Relaxed point defects in V3Pd25In4 (Fm-3m)

Each is one defect in a periodic cell, named by the atoms that it adds and removes. Nearby atoms may have rearranged, and its site needn't be the most stable one. Unless it was free, the lattice is the bulk crystal's, which may come from another functional.

One interstitial C atom (CIn8Pd50V6, net moment 9.1 μB), relaxed in r2SCAN with the lattice free:
65
Lattice="-7.8934 0 7.8934 0 -7.8934 7.8934 15.7868 15.7868 -15.7868" pbc="T T T"
Pd 11.843 11.84 -9.873
Pd 11.901 9.851 -7.899
Pd 9.854 11.898 -7.899
Pd 7.896 7.893 -5.913
Pd 11.901 7.893 -5.941
In 9.877 9.874 -5.918
Pd 7.896 11.898 -5.941
Pd 11.843 5.92 -3.952
Pd 5.923 11.84 -3.952
Pd 7.896 5.935 -3.894
Pd 5.938 7.893 -3.894
Pd 9.854 7.893 -3.894
Pd 7.896 9.851 -3.894
V 7.896 7.893 -2.052
Pd 3.949 3.946 -1.979
Pd 7.896 4.005 -1.964
Pd 4.008 7.893 -1.964
Pd 5.976 5.973 -1.926
Pd 9.816 5.973 -1.926
Pd 5.976 9.813 -1.926
Pd 3.891 1.958 -0.006
Pd 7.896 1.985 -0.006
Pd 1.961 3.888 -0.006
Pd 5.938 4.005 -0.006
V 7.896 5.847 -0.006
Pd 4.008 5.935 -0.006
Pd 1.988 7.893 -0.006
V 5.85 7.893 -0.006
C 7.896 7.893 -0.006
Pd 1.923 1.92 1.915
Pd 5.976 5.973 1.915
V 0.003 0 2.04
Pd 3.891 0 1.952
In 5.915 1.981 1.975
Pd 0.003 3.888 1.952
Pd 3.949 3.946 1.968
In 1.984 5.912 1.975
Pd 0.003 -1.958 3.883
Pd 3.949 -1.974 3.941
Pd -1.955 0 3.883
Pd 1.961 0 3.883
Pd 0.003 1.958 3.883
Pd 3.949 1.973 3.941
Pd -1.971 3.946 3.941
Pd 1.976 3.946 3.941
Pd 0.003 -4.005 5.93
In -1.978 -1.981 5.907
In 1.984 -1.981 5.907
Pd -4.002 0 5.93
Pd 0.003 0 5.902
In -1.978 1.981 5.907
In 1.984 1.981 5.907
V 0.003 -5.848 7.888
Pd -1.955 -4.005 7.888
Pd -4.002 -1.958 7.888
Pd 0.003 -1.986 7.888
V -5.845 0 7.888
Pd -1.983 0 7.888
Pd -1.918 -5.974 9.808
Pd -5.971 -1.921 9.808
Pd -3.944 -3.947 9.861
In -1.978 -1.981 9.869
Pd -3.944 -5.92 11.834
Pd -5.917 -3.947 11.834
Pd -5.971 -5.974 13.861
